Relaxed structures from a DFT study of these cases:
- methoxo(methyl)bis(methylcyclopentadienyl)hafnium adsorbed on AlN(0001), with NH2 on three in four of the top Al atoms and NH3 on the rest
- the reaction N-H* + Hf(MeCp)2Me(OMe) → N-Hf(MeCp)2(OMe)* + CH4 (Hf(MeCp)2Me(OMe) = methoxo(methyl)bis(methylcyclopentadienyl)hafnium) on AlN(0001), with NH2 on three in four of the top Al atoms and NH3 on the rest
- the reaction N-H* + Hf(MeCp)2Me(OMe) → N-Hf(MeCp)2Me* + MeOH (with that N pulled off the surface, so that the unit has no bond to the surface; Hf(MeCp)2Me(OMe) = methoxo(methyl)bis(methylcyclopentadienyl)hafnium) on AlN(0001), with NH2 on three in four of the top Al atoms and NH3 on the rest

They can include metastable forms and reference structures, such as a clean host or a free molecule. Learned potentials proposed many of the starting structures, and made any amorphous part.

A slab (Al48C14H56HfN60O), relaxed in r2SCAN+rVV10 with the first 57 atoms held:
180
Lattice="10.7517 0 0 -5.3759 9.3113 0 0 0 35" pbc="T T F"
H 1.787 0.009 6
H -0.886 1.552 6
H 1.786 3.095 6
H 7.163 3.113 6
H 4.49 4.656 6
H 1.787 6.216 6
H 7.163 6.199 6
H -0.885 7.759 6
H 1.787 9.303 6
N 7.169 0.002 7.022
N 4.48 1.552 7.023
N 9.854 1.552 7.022
N 1.793 3.106 7.022
N 7.169 3.103 7.022
N -0.896 4.656 7.023
N 4.478 4.656 7.022
N -3.583 6.209 7.023
N 1.793 6.206 7.022
N -0.897 7.76 7.023
N 4.48 7.759 7.023
N -3.583 9.31 7.023
Al 3.621 0.063 7.587
Al 0.896 1.552 7.617
Al 6.199 1.552 7.587
Al 3.62 3.04 7.587
Al -1.755 3.167 7.587
Al 0.823 4.656 7.587
Al 6.272 4.656 7.617
Al -1.755 6.144 7.587
Al 3.62 6.271 7.587
Al 0.896 7.76 7.617
Al 6.199 7.759 7.587
Al 3.621 9.248 7.587
N 3.584 0 9.482
N 8.96 0 9.482
N 0.896 1.552 9.482
N 6.272 1.552 9.482
N -1.792 3.104 9.482
N 3.584 3.104 9.482
N 0.896 4.656 9.482
N 6.272 4.656 9.482
N -1.792 6.208 9.482
N 3.584 6.208 9.482
N -4.48 7.759 9.482
N 0.896 7.759 9.482
Al 1.792 0 10.07
Al 7.168 0 10.07
Al -0.896 1.552 10.07
Al 4.48 1.552 10.07
Al 1.792 3.104 10.07
Al 7.168 3.104 10.07
Al -0.896 4.656 10.07
Al 4.48 4.656 10.07
Al -3.584 6.208 10.07
Al 1.792 6.208 10.07
Al -0.896 7.759 10.07
Al 4.48 7.759 10.07
N 1.79 0.008 11.945
N 7.162 6.203 11.945
N -0.888 7.758 11.945
N 7.164 -0.001 11.952
N -0.892 1.549 11.951
N 4.481 1.554 11.958
N 1.787 3.103 11.951
N 7.168 3.108 11.952
N -0.894 4.654 11.958
N 4.483 4.652 11.951
N 1.794 6.213 11.951
N 4.477 7.759 11.958
Al -1.797 6.212 12.55
Al 8.953 0.004 12.568
Al 0.895 1.554 12.583
Al 6.278 1.556 12.569
Al 3.576 3.107 12.567
Al 8.96 3.096 12.566
Al 0.905 4.661 12.566
Al 6.271 4.654 12.582
Al 3.585 6.199 12.568
Al -4.474 7.763 12.551
Al 0.899 7.759 12.583
Al -1.792 9.305 12.551
N -1.784 3.095 14.45
N -1.803 6.212 14.423
N -4.471 7.768 14.425
N -1.79 9.299 14.426
N 0.896 1.555 14.462
N 6.275 1.564 14.454
N 3.565 3.099 14.452
N 0.905 4.675 14.45
N 6.271 4.655 14.461
N 3.597 6.193 14.453
N 0.899 7.759 14.462
N 3.571 9.31 14.454
Al 4.473 1.545 14.971
Al -0.897 4.663 14.96
Al 4.487 7.759 14.967
Al 1.801 0.004 15.06
Al 7.154 0.005 15.094
Al 9.858 1.54 15.093
Al 1.769 3.111 15.089
Al 7.179 3.114 15.09
Al 4.486 4.631 15.087
Al 1.81 6.224 15.09
Al 7.161 6.215 15.056
Al -0.897 7.75 15.056
N 7.002 0.049 16.94
N 1.871 0.101 16.92
N 9.885 1.39 16.936
N 4.419 1.471 16.902
N 1.585 3.164 16.93
N 7.297 3.222 16.938
N 4.532 4.435 16.929
N -0.939 4.747 16.885
N 7.043 6.225 16.917
N 1.946 6.359 16.932
N -0.86 7.647 16.918
N 4.585 7.751 16.896
H 1.018 0.567 17.229
H 5.206 0.891 17.219
H 3.515 1.029 17.175
H -1.834 4.355 17.2
H 7.073 5.251 17.22
H -0.876 5.749 17.155
H 5.424 7.192 17.156
H -0.032 8.155 17.23
H 4.697 8.721 17.215
H 4.508 2.423 17.269
H -0.166 4.199 17.271
H 3.724 7.352 17.28
H 7.185 0.906 17.44
H 9.063 1.082 17.433
H 7.957 2.628 17.419
H 1.774 4.029 17.415
H 3.67 4.187 17.394
H 2.596 5.753 17.413
H -2.929 6.657 17.401
H -1.626 8.127 17.377
H -3.517 8.526 17.412
H -0.364 2.078 17.482
H 1.873 2.39 17.513
H 6.434 3.294 17.462
H 5.038 5.088 17.511
H 1.126 6.48 17.512
H 1.974 8.566 17.463
H 5.875 6.34 19.124
H -0.915 6.575 19.188
H 8.095 4.534 19.406
H -4.794 9.121 19.421
H 2.993 0.829 19.596
H -0.998 9.031 19.569
H 4.266 9.157 19.923
C -1.11 5.994 20.082
C 3.618 0.177 20.219
C -2.039 4.932 20.199
C 5.698 6.429 20.187
C 5.29 8.995 20.274
H 0.758 7.845 20.782
H 5.86 4.322 20.902
C 5.432 7.639 20.881
O -2.533 8.526 20.851
H 0.149 0.467 20.995
H 4.136 0.8 20.959
C 5.699 5.365 21.129
C -0.513 6.218 21.345
C -2.015 4.488 21.544
Hf -3.001 6.787 21.548
C 0.533 7.238 21.659
H 8.144 3.689 21.965
H 1.463 6.759 21.979
C -1.083 5.285 22.247
C 5.345 7.322 22.251
C 5.506 5.918 22.406
H 0.22 7.91 22.462
H 5.191 8.031 23.05
H -0.844 5.201 23.295
H 5.49 5.381 23.343
C -2.681 7.287 23.723
H -1.638 7.552 23.926
H -3.292 8.151 24
H -2.942 6.476 24.411

A slab (Al48C13H52HfN60O), relaxed in r2SCAN+rVV10 with the first 57 atoms held:
175
Lattice="10.7517 0 0 -5.3759 9.3113 0 0 0 35" pbc="T T F"
H 1.787 0.009 6
H -0.886 1.552 6
H 1.786 3.095 6
H 7.163 3.113 6
H 4.49 4.656 6
H 1.787 6.216 6
H 7.163 6.199 6
H -0.885 7.759 6
H 1.787 9.303 6
N 7.169 0.002 7.022
N 4.48 1.552 7.023
N 9.854 1.552 7.022
N 1.793 3.106 7.022
N 7.169 3.103 7.022
N -0.896 4.656 7.023
N 4.478 4.656 7.022
N -3.583 6.209 7.023
N 1.793 6.206 7.022
N -0.897 7.76 7.023
N 4.48 7.759 7.023
N -3.583 9.31 7.023
Al 3.621 0.063 7.587
Al 0.896 1.552 7.617
Al 6.199 1.552 7.587
Al 3.62 3.04 7.587
Al -1.755 3.167 7.587
Al 0.823 4.656 7.587
Al 6.272 4.656 7.617
Al -1.755 6.144 7.587
Al 3.62 6.271 7.587
Al 0.896 7.76 7.617
Al 6.199 7.759 7.587
Al 3.621 9.248 7.587
N 3.584 0 9.482
N 8.96 0 9.482
N 0.896 1.552 9.482
N 6.272 1.552 9.482
N -1.792 3.104 9.482
N 3.584 3.104 9.482
N 0.896 4.656 9.482
N 6.272 4.656 9.482
N -1.792 6.208 9.482
N 3.584 6.208 9.482
N -4.48 7.759 9.482
N 0.896 7.759 9.482
Al 1.792 0 10.07
Al 7.168 0 10.07
Al -0.896 1.552 10.07
Al 4.48 1.552 10.07
Al 1.792 3.104 10.07
Al 7.168 3.104 10.07
Al -0.896 4.656 10.07
Al 4.48 4.656 10.07
Al -3.584 6.208 10.07
Al 1.792 6.208 10.07
Al -0.896 7.759 10.07
Al 4.48 7.759 10.07
N 1.787 3.1 11.945
N 7.17 3.11 11.944
N -0.89 7.76 11.936
N 9.857 1.543 11.957
N 4.479 1.555 11.951
N -0.895 4.653 11.952
N 4.479 4.661 11.956
N 1.804 6.209 11.952
N 7.156 6.213 11.956
N 4.479 7.758 11.957
N -3.591 9.31 11.954
N 1.799 9.31 11.958
Al -1.796 6.214 12.539
Al -1.794 9.306 12.545
Al 0.895 1.554 12.579
Al 6.277 1.559 12.551
Al 3.575 3.111 12.561
Al 8.96 3.095 12.562
Al 0.905 4.659 12.556
Al 6.269 4.653 12.571
Al 3.595 6.216 12.597
Al 0.898 7.753 12.562
Al 6.255 7.766 12.591
Al 3.594 9.299 12.593
N 6.273 1.57 14.428
N -1.784 3.095 14.448
N 3.568 3.105 14.44
N 6.274 4.646 14.442
N 0.9 4.667 14.433
N -1.795 6.216 14.407
N 0.893 7.747 14.427
N -1.787 9.303 14.418
N 0.897 1.558 14.452
N 3.608 6.216 14.499
N 6.245 7.772 14.492
N 3.594 9.287 14.493
Al 4.477 1.551 14.96
Al -0.896 4.667 14.952
Al 7.164 6.205 15.023
Al -0.893 7.754 15.043
Al 1.771 9.307 15.016
Al 1.805 0.017 15.058
Al -0.887 1.541 15.087
Al 1.774 3.11 15.079
Al 7.179 3.112 15.074
Al 4.494 4.634 15.081
Al 1.801 6.211 15.07
Al 4.47 7.753 15.188
N 7.012 0.076 16.846
N 1.94 0.143 16.912
N -0.8 1.451 16.933
N 4.429 1.557 16.896
N 1.605 3.207 16.921
N 7.292 3.207 16.927
N 4.587 4.478 16.924
N -0.863 4.75 16.891
N -3.558 6.214 16.868
N 1.893 6.152 16.908
N -0.819 7.684 16.911
H 7.191 1.027 17.148
H 0.028 8.21 17.147
H 1.107 0.623 17.246
H 3.536 1.088 17.163
H 4.467 2.549 17.198
H 1.896 4.132 17.242
H -0.052 4.205 17.219
H -1.735 4.351 17.245
H 7.204 5.245 17.187
H -0.796 5.748 17.171
H -2.66 6.582 17.17
H 5.217 1.024 17.271
H 2.714 6.597 17.299
H 5.508 7.303 17.32
N 4.603 7.817 17.327
H -3.484 8.537 17.338
H 2.286 8.775 17.319
H 4.87 8.818 17.307
H -0.233 2.151 17.401
H 8.006 2.688 17.416
H 3.701 4.724 17.35
H 5.258 5.102 17.356
H 1.087 6.495 17.413
H -1.557 8.196 17.383
H 9.147 1.204 17.486
H 2.035 2.502 17.503
H 6.45 3.274 17.483
H -3.486 7.235 18.692
H 1.243 7.858 18.845
H 7.917 0.901 19.014
H 3.609 3.739 19.435
H 6.509 4.706 19.437
H 2.127 4.713 19.498
H 1.319 0.397 19.635
O 3.898 5.752 19.615
C -3.922 7.48 19.642
Hf 4.298 7.615 19.694
C 1.846 8.195 19.669
C 7.913 0.119 19.752
C 3.143 4.615 19.898
C -4.249 8.772 20.14
C 6.639 5.039 20.468
C 6.449 6.513 20.587
H 7.648 4.76 20.783
C 2.042 7.52 20.889
C 8.524 0.194 21.017
H 3.088 4.448 20.981
H 5.929 4.496 21.092
H 1.648 6.547 21.142
H 9.095 1.032 21.385
C -4.829 8.595 21.407
C 5.839 7.202 21.663
C 2.842 8.32 21.736
H 0.213 0.068 22.066
H 5.436 6.739 22.552
C 3.127 8.046 23.175
H 3.155 6.975 23.382
H 4.07 8.483 23.505
H 2.336 8.477 23.794

A slab (Al48C13H52HfN60O), relaxed in r2SCAN+rVV10 with the first 57 atoms held:
175
Lattice="10.7517 0 0 -5.3759 9.3113 0 0 0 35" pbc="T T F"
H 1.787 0.009 6
H -0.886 1.552 6
H 1.786 3.095 6
H 7.163 3.113 6
H 4.49 4.656 6
H 1.787 6.216 6
H 7.163 6.199 6
H -0.885 7.759 6
H 1.787 9.303 6
N 7.169 0.002 7.022
N 4.48 1.552 7.023
N 9.854 1.552 7.022
N 1.793 3.106 7.022
N 7.169 3.103 7.022
N -0.896 4.656 7.023
N 4.478 4.656 7.022
N -3.583 6.209 7.023
N 1.793 6.206 7.022
N -0.897 7.76 7.023
N 4.48 7.759 7.023
N -3.583 9.31 7.023
Al 3.621 0.063 7.587
Al 0.896 1.552 7.617
Al 6.199 1.552 7.587
Al 3.62 3.04 7.587
Al -1.755 3.167 7.587
Al 0.823 4.656 7.587
Al 6.272 4.656 7.617
Al -1.755 6.144 7.587
Al 3.62 6.271 7.587
Al 0.896 7.76 7.617
Al 6.199 7.759 7.587
Al 3.621 9.248 7.587
N 3.584 0 9.482
N 8.96 0 9.482
N 0.896 1.552 9.482
N 6.272 1.552 9.482
N -1.792 3.104 9.482
N 3.584 3.104 9.482
N 0.896 4.656 9.482
N 6.272 4.656 9.482
N -1.792 6.208 9.482
N 3.584 6.208 9.482
N -4.48 7.759 9.482
N 0.896 7.759 9.482
Al 1.792 0 10.07
Al 7.168 0 10.07
Al -0.896 1.552 10.07
Al 4.48 1.552 10.07
Al 1.792 3.104 10.07
Al 7.168 3.104 10.07
Al -0.896 4.656 10.07
Al 4.48 4.656 10.07
Al -3.584 6.208 10.07
Al 1.792 6.208 10.07
Al -0.896 7.759 10.07
Al 4.48 7.759 10.07
N 1.79 3.1 11.946
N 7.163 3.111 11.941
N -0.895 4.656 11.947
N -0.891 7.762 11.938
N 9.858 1.543 11.956
N 4.479 1.552 11.953
N 4.479 4.663 11.957
N 1.801 6.21 11.956
N 7.157 6.213 11.959
N 4.48 7.757 11.957
N -3.59 9.308 11.954
N 1.802 9.307 11.954
Al 6.279 1.552 12.548
Al 8.956 3.098 12.546
Al -1.794 6.215 12.542
Al 0.9 1.551 12.575
Al 3.58 3.11 12.56
Al 0.902 4.657 12.556
Al 6.268 4.656 12.576
Al 3.593 6.218 12.598
Al 0.896 7.758 12.565
Al 6.256 7.766 12.597
Al -1.797 9.305 12.554
Al 3.595 9.296 12.592
N 0.907 1.554 14.448
N 6.281 1.552 14.423
N 3.579 3.101 14.44
N 8.954 3.102 14.418
N 0.895 4.657 14.433
N -1.788 6.217 14.411
N 0.888 7.758 14.432
N -1.794 9.305 14.433
N 6.269 4.652 14.453
N 3.597 6.221 14.501
N 6.246 7.773 14.5
N 3.601 9.288 14.492
Al 4.488 1.548 14.961
Al -0.885 1.556 15.047
Al -0.903 4.657 14.952
Al -3.581 6.209 15.028
Al 1.783 9.303 15.042
Al 1.799 0.018 15.08
Al 1.786 3.106 15.074
Al 7.173 3.102 15.06
Al 4.48 4.64 15.082
Al 1.787 6.213 15.061
Al -0.891 7.756 15.053
Al 4.469 7.749 15.206
N 1.917 0.124 16.946
N 4.517 1.537 16.902
N -0.854 1.625 16.892
N 1.673 3.211 16.919
N 7.205 3.159 16.927
N 4.565 4.535 16.932
N -0.928 4.704 16.898
N -3.562 6.233 16.87
N 1.817 6.165 16.885
N -0.874 7.704 16.927
N 1.733 9.309 16.896
H 7.944 0.46 17.236
H 5.361 1.028 17.21
H 3.659 1.053 17.219
H -0.021 2.152 17.169
H 9.13 2.2 17.227
H 4.546 2.513 17.232
H 6.309 3.555 17.22
H -1.792 4.24 17.219
H 1.868 4.177 17.193
H 7.228 5.286 17.232
H -0.915 5.691 17.203
H -2.718 6.664 17.231
H 1.876 8.343 17.188
H 1.17 0.68 17.348
H -0.109 4.201 17.256
H 5.144 5.281 17.302
H 5.594 7.357 17.303
N 4.639 7.769 17.346
H -0.034 8.156 17.277
H -1.624 8.264 17.322
H 7.217 2.253 17.385
H 3.673 4.64 17.399
H 1.025 6.435 17.448
H 2.661 6.435 17.367
H -3.57 8.523 17.375
H 4.769 8.795 17.375
H 2.191 2.582 17.517
H 9.021 0.907 18.613
H 6.3 4.963 18.855
H 1.537 4.621 19.24
H -3.277 7.374 19.228
H 1.475 8.813 19.448
C 8.864 0.432 19.567
O 2.936 6.066 19.609
C 6.161 5.624 19.69
H 0.878 6.195 19.722
Hf 4.308 7.403 19.695
C 1.699 5.486 19.889
C -3.964 6.885 19.9
C 2.378 8.996 20.014
H 4.163 3.728 20.069
H 0.059 0.9 20.528
C 9.847 0.414 20.578
C 5.382 5.313 20.817
H 1.657 5.15 20.931
C 4.607 4.057 21.011
C 6.38 7.358 21.156
C 2.659 8.522 21.321
H 5.265 3.259 21.367
H -4.07 8.288 21.609
H 3.809 4.185 21.743
C 5.473 6.409 21.706
H 0.837 7.458 21.709
C 3.952 8.978 21.662
C 1.741 7.77 22.228
H 2.215 6.88 22.648
H 4.446 8.792 22.603
H 4.98 6.475 22.665
H 1.441 8.403 23.067

A slab (Al48C13H52HfN60), relaxed in r2SCAN+rVV10 with the first 57 atoms held:
174
Lattice="10.7517 0 0 -5.3759 9.3113 0 0 0 35" pbc="T T F"
H 1.787 0.009 6
H -0.886 1.552 6
H 1.786 3.095 6
H 7.163 3.113 6
H 4.49 4.656 6
H 1.787 6.216 6
H 7.163 6.199 6
H -0.885 7.759 6
H 1.787 9.303 6
N 7.169 0.002 7.022
N 4.48 1.552 7.023
N 9.854 1.552 7.022
N 1.793 3.106 7.022
N 7.169 3.103 7.022
N -0.896 4.656 7.023
N 4.478 4.656 7.022
N -3.583 6.209 7.023
N 1.793 6.206 7.022
N -0.897 7.76 7.023
N 4.48 7.759 7.023
N -3.583 9.31 7.023
Al 3.621 0.063 7.587
Al 0.896 1.552 7.617
Al 6.199 1.552 7.587
Al 3.62 3.041 7.587
Al -1.755 3.167 7.587
Al 0.823 4.656 7.587
Al 6.272 4.656 7.617
Al -1.755 6.144 7.587
Al 3.62 6.271 7.587
Al 0.896 7.76 7.617
Al 6.199 7.759 7.587
Al 3.621 9.248 7.587
N 3.584 0 9.482
N 8.96 0 9.482
N 0.896 1.552 9.482
N 6.272 1.552 9.482
N -1.792 3.104 9.482
N 3.584 3.104 9.482
N 0.896 4.656 9.482
N 6.272 4.656 9.482
N -1.792 6.207 9.482
N 3.584 6.207 9.482
N -4.48 7.759 9.482
N 0.896 7.759 9.482
Al 1.792 0 10.07
Al 7.168 0 10.07
Al -0.896 1.552 10.07
Al 4.48 1.552 10.07
Al 1.792 3.104 10.07
Al 7.168 3.104 10.07
Al -0.896 4.656 10.07
Al 4.48 4.656 10.07
Al -3.584 6.207 10.07
Al 1.792 6.207 10.07
Al -0.896 7.759 10.07
Al 4.48 7.759 10.07
N 1.797 0.01 11.945
N 7.156 0.001 11.945
N -0.891 1.55 11.948
N 1.787 3.106 11.949
N 7.172 3.107 11.95
N 4.487 4.644 11.946
N 1.792 6.213 11.947
N 7.162 6.204 11.946
N -0.894 7.753 11.947
N 4.48 1.552 11.959
N -0.896 4.656 11.958
N 4.479 7.759 11.981
Al 8.936 0.022 12.543
Al 3.577 6.175 12.541
Al -4.45 7.767 12.544
Al 0.9 1.557 12.583
Al 6.275 1.561 12.574
Al -1.789 3.099 12.572
Al 3.575 3.102 12.573
Al 0.899 4.662 12.572
Al 6.276 4.651 12.587
Al -1.8 6.208 12.573
Al 0.89 7.761 12.583
Al -1.785 9.303 12.568
N -1.826 6.201 14.449
N 3.606 6.181 14.435
N -4.473 7.789 14.439
N -1.78 9.295 14.442
N 3.553 9.305 14.439
N 0.901 1.559 14.452
N 6.279 1.568 14.455
N -1.771 3.083 14.451
N 3.566 3.102 14.453
N 6.277 4.65 14.456
N 0.904 4.688 14.451
N 0.891 7.763 14.45
Al 4.477 7.758 14.726
Al 4.478 1.548 14.985
Al -0.898 4.66 14.986
Al 1.814 0.029 15.095
Al -0.878 1.526 15.086
Al 1.768 3.12 15.094
Al 7.191 3.117 15.097
Al 4.5 4.623 15.101
Al 1.809 6.241 15.09
Al 7.134 6.215 15.108
Al -0.896 7.733 15.096
Al 1.756 9.31 15.109
N 6.964 0.068 16.944
N 1.931 0.176 16.928
N 9.874 1.224 16.892
N 4.441 1.518 16.912
N 1.56 3.184 16.927
N 7.334 3.265 16.932
N 4.548 4.447 16.94
N -0.898 4.673 16.908
N 6.933 6.335 16.906
N 2.083 6.419 16.88
N -0.84 7.518 16.92
H 5.194 0.897 17.235
H 3.514 1.144 17.194
H -0.149 4.04 17.225
H -1.822 4.352 17.227
H -0.721 5.65 17.204
H 1.009 0.292 17.337
H 9.021 0.849 17.283
H 4.586 2.475 17.256
H 2.896 6.018 17.319
H 7.137 0.942 17.421
H 7.944 2.635 17.435
H 1.81 4.045 17.398
H 3.683 4.264 17.429
H 5.083 5.166 17.416
H -1.711 7.324 17.401
H -2.991 8.721 17.406
H -0.449 1.883 17.527
H 1.855 2.38 17.469
H 6.483 3.431 17.456
H 7.111 5.546 17.51
H 6.601 7.118 17.45
H -0.267 8.146 17.468
H 1.989 8.607 17.463
H 1.351 6.596 17.552
H 4.714 8.739 18.402
H 4.376 7.152 18.591
N 4.824 7.946 19.027
H 0.716 1.435 19.327
H 3.204 5.359 19.352
H -2.521 8.32 19.446
H 8.609 0.885 19.459
H -2.78 6.585 19.646
H 5.748 4.876 20.003
H 2.344 6.619 20.244
C -2.861 7.554 20.15
C 0.581 1.13 20.354
H 8.562 2.353 20.441
C 2.952 5.719 20.35
C 8.731 1.272 20.471
H 2.336 4.947 20.821
Hf 5.764 7.965 20.834
C 5.474 5.441 20.884
H 2.674 0.833 21.04
C 10.088 0.966 21.018
H -2.139 7.548 20.977
H 7.949 0.83 21.091
C 4.186 5.958 21.154
C 1.619 0.812 21.259
H 7.383 5.542 22.03
C 6.337 5.792 21.953
C 10.374 0.517 22.328
C 4.269 6.678 22.369
C 1.03 0.423 22.48
C 5.592 6.553 22.875
H 3.447 7.186 22.851
H 9.636 0.305 23.088
H 1.557 0.113 23.369
H 5.96 6.977 23.797

A slab (Al48C13H52HfN60), relaxed in r2SCAN+rVV10 with the first 57 atoms held:
174
Lattice="10.7517 0 0 -5.3759 9.3113 0 0 0 35" pbc="T T F"
H 1.787 0.009 6
H -0.886 1.552 6
H 1.786 3.095 6
H 7.163 3.113 6
H 4.49 4.656 6
H 1.787 6.216 6
H 7.163 6.199 6
H -0.885 7.759 6
H 1.787 9.303 6
N 7.169 0.002 7.022
N 4.48 1.552 7.023
N 9.854 1.552 7.022
N 1.793 3.106 7.022
N 7.169 3.103 7.022
N -0.896 4.656 7.023
N 4.478 4.656 7.022
N -3.583 6.209 7.023
N 1.793 6.206 7.022
N -0.897 7.76 7.023
N 4.48 7.759 7.023
N -3.583 9.31 7.023
Al 3.621 0.063 7.587
Al 0.896 1.552 7.617
Al 6.199 1.552 7.587
Al 3.62 3.04 7.587
Al -1.755 3.167 7.587
Al 0.823 4.656 7.587
Al 6.272 4.656 7.617
Al -1.755 6.144 7.587
Al 3.62 6.271 7.587
Al 0.896 7.76 7.617
Al 6.199 7.759 7.587
Al 3.621 9.248 7.587
N 3.584 0 9.482
N 8.96 0 9.482
N 0.896 1.552 9.482
N 6.272 1.552 9.482
N -1.792 3.104 9.482
N 3.584 3.104 9.482
N 0.896 4.656 9.482
N 6.272 4.656 9.482
N -1.792 6.208 9.482
N 3.584 6.208 9.482
N -4.48 7.759 9.482
N 0.896 7.759 9.482
Al 1.792 0 10.07
Al 7.168 0 10.07
Al -0.896 1.552 10.07
Al 4.48 1.552 10.07
Al 1.792 3.104 10.07
Al 7.168 3.104 10.07
Al -0.896 4.656 10.07
Al 4.48 4.656 10.07
Al -3.584 6.208 10.07
Al 1.792 6.208 10.07
Al -0.896 7.759 10.07
Al 4.48 7.759 10.07
N 1.797 0.01 11.945
N 7.156 0.001 11.945
N -0.891 1.55 11.948
N 1.787 3.107 11.949
N 7.172 3.107 11.949
N 4.487 4.645 11.946
N 1.792 6.213 11.947
N 7.162 6.205 11.945
N -0.894 7.753 11.946
N 4.481 1.553 11.958
N -0.896 4.656 11.958
N 4.479 7.76 11.98
Al 8.936 0.022 12.543
Al 3.577 6.176 12.542
Al -4.451 7.767 12.543
Al 0.9 1.558 12.583
Al 6.275 1.561 12.574
Al -1.789 3.099 12.572
Al 3.576 3.102 12.573
Al 0.899 4.662 12.573
Al 6.276 4.651 12.585
Al -1.8 6.208 12.572
Al 0.89 7.761 12.584
Al -1.785 9.303 12.567
N -1.826 6.201 14.448
N 3.606 6.181 14.435
N -4.474 7.788 14.436
N -1.78 9.294 14.441
N 3.554 9.306 14.439
N 0.901 1.559 14.451
N 6.279 1.568 14.455
N -1.771 3.083 14.451
N 3.566 3.102 14.454
N 0.904 4.688 14.453
N 6.277 4.65 14.453
N 0.892 7.763 14.451
Al 4.477 7.758 14.728
Al 4.477 1.547 14.985
Al -0.899 4.661 14.986
Al 1.814 0.028 15.091
Al 7.132 0 15.108
Al -0.878 1.526 15.088
Al 1.768 3.12 15.095
Al 7.191 3.117 15.095
Al 4.503 4.624 15.099
Al 1.809 6.241 15.092
Al 7.133 6.216 15.107
Al -0.896 7.732 15.096
N 6.966 0.066 16.943
N 1.927 0.171 16.923
N 9.873 1.225 16.894
N 4.44 1.505 16.912
N 1.56 3.178 16.929
N 7.331 3.266 16.93
N 4.542 4.443 16.938
N -0.902 4.676 16.908
N 6.939 6.335 16.905
N 2.086 6.425 16.883
N -0.84 7.517 16.918
H 5.194 0.882 17.23
H 3.511 1.125 17.19
H -0.156 4.042 17.229
H -1.827 4.357 17.228
H -0.725 5.655 17.201
H 1.003 0.308 17.323
H 9.026 0.837 17.285
H 4.583 2.457 17.267
H 2.878 5.981 17.319
H 7.139 0.937 17.424
H 7.94 2.633 17.433
H 6.475 3.426 17.448
H 1.804 4.035 17.411
H 3.676 4.226 17.41
H 5.048 5.167 17.435
H -1.713 7.328 17.398
H -3.022 8.702 17.402
H -0.451 1.882 17.533
H 1.849 2.37 17.467
H 7.092 5.532 17.497
H 1.344 6.584 17.549
H 6.564 7.098 17.451
H -0.265 8.141 17.468
H 1.988 8.6 17.457
H 4.746 8.741 18.432
H 4.308 7.181 18.627
N 4.826 7.94 19.051
H 0.754 1.447 19.396
H 3.286 5.276 19.357
H -2.515 8.367 19.448
H 8.653 0.944 19.464
H -2.751 6.625 19.618
H 5.847 4.864 19.989
C -2.841 7.584 20.14
H 2.408 6.524 20.248
C 0.603 1.123 20.416
C 3.031 5.634 20.355
C 8.753 1.281 20.496
H 8.586 2.363 20.513
H 2.428 4.856 20.831
C 5.562 5.415 20.875
Hf 5.785 7.949 20.85
H -2.113 7.572 20.961
H 2.686 0.82 21.138
H 7.957 0.815 21.077
C 10.099 0.95 21.055
C 4.263 5.899 21.153
C 1.626 0.793 21.334
C 6.42 5.777 21.943
H 7.471 5.551 22.013
C 10.362 0.477 22.361
C 4.333 6.61 22.375
C 1.017 0.384 22.537
C 5.66 6.511 22.875
H 3.501 7.092 22.865
H 9.612 0.251 23.104
H 1.527 0.062 23.432
H 6.021 6.932 23.801
